Relaxed structures from a DFT study of the etch step (*Si)3Si(CH3) + HF(g) + HF(g) → (*Si)2SiF(CH3) + *SiH + HF(g) (HF breaking the Si-Si back bond, with a second HF as the proton's relay) on Si(111), with one CH3 on each top Si atom

They can include metastable forms, forms that only their symmetry keeps from distorting, and reference structures, such as a clean host or a free molecule. Many lattices were held, and may come from another functional. Learned potentials proposed many of the starting structures, and made any amorphous part.

A slab (9 C, 1 F, 37 H and 54 Si atoms), relaxed in r2SCAN+rVV10 with the first 27 atoms held:
101
Lattice="11.531 0 0 -5.7655 9.9861 0 0 0 27.5" pbc="T T F"
H 1.919 1.111 6
H 5.762 1.111 6
H 9.606 1.111 6
H -0.003 4.44 6
H 3.841 4.44 6
H 7.684 4.44 6
H -1.925 7.769 6
H 1.919 7.769 6
H 5.762 7.769 6
Si 1.922 1.11 7.495
Si 5.765 1.11 7.495
Si 9.609 1.11 7.495
Si 0 4.438 7.495
Si 3.844 4.438 7.495
Si 7.687 4.438 7.495
Si -1.922 7.767 7.495
Si 1.922 7.767 7.495
Si 5.766 7.767 7.495
Si 0 0 8.28
Si 3.844 0 8.28
Si 7.687 0 8.28
Si -1.922 3.329 8.28
Si 1.922 3.329 8.28
Si 5.766 3.329 8.28
Si -3.844 6.657 8.28
Si 0 6.657 8.28
Si 3.844 6.657 8.28
Si -0.009 0.015 10.629
Si 7.695 0.012 10.629
Si -1.922 3.344 10.623
Si 1.931 3.334 10.63
Si 5.755 3.328 10.63
Si 0.03 6.634 10.649
Si 7.656 6.633 10.647
Si 3.843 6.67 10.648
Si -1.924 9.909 10.57
Si 3.841 2.124 11.267
Si 0 2.241 11.405
Si 7.689 2.237 11.406
Si -1.923 5.559 11.42
Si -3.856 8.868 11.38
Si 0.01 8.871 11.378
Si 3.845 8.89 11.444
Si 1.964 5.541 11.503
Si 5.724 5.537 11.496
Si 3.846 2.13 13.562
H 3.837 3.631 13.589
Si -3.82 8.962 13.711
Si -0.022 8.959 13.708
Si -0.001 2.29 13.75
Si 7.692 2.29 13.751
Si -1.922 5.598 13.77
Si 3.841 8.937 13.808
Si 1.931 5.642 13.896
Si 5.765 5.652 13.884
Si 1.927 1.189 14.51
Si 5.765 1.188 14.506
Si -1.919 7.83 14.522
Si 9.613 1.185 14.554
Si -0.004 4.497 14.591
Si 7.691 4.495 14.591
Si 1.859 7.9 14.584
Si 5.828 7.903 14.582
Si 3.856 5.021 15.146
F 3.892 3.532 15.848
C 1.961 1.229 16.41
C 5.714 1.281 16.399
C -1.896 7.795 16.422
C 9.653 1.194 16.458
C 7.693 4.436 16.494
C -0.018 4.478 16.493
C 1.632 8.112 16.473
C 6.065 8.052 16.474
H 5.77 2.326 16.707
H 0.708 8.658 16.661
H -4.702 8.801 16.684
H 2.607 0.448 16.819
H 10.318 0.411 16.831
H 4.78 0.878 16.796
H 0.957 1.082 16.815
H 10.024 2.148 16.838
H 2.342 2.191 16.755
C 3.833 5.863 16.832
H 3.782 6.943 16.835
H -1.116 7.121 16.781
H -2.851 7.447 16.818
H -1.699 8.784 16.843
H 6.546 0.741 16.851
H 8.66 1.023 16.88
H 8.269 3.585 16.867
H 0.675 3.728 16.882
H -1.014 4.267 16.889
H 6.672 4.332 16.871
H 8.12 5.347 16.919
H 0.291 5.452 16.882
H 6.395 7.104 16.903
H 2.452 8.68 16.92
H 1.567 7.159 16.997
H 5.157 8.349 16.999
H 2.969 5.468 17.376
H 4.727 5.554 17.382
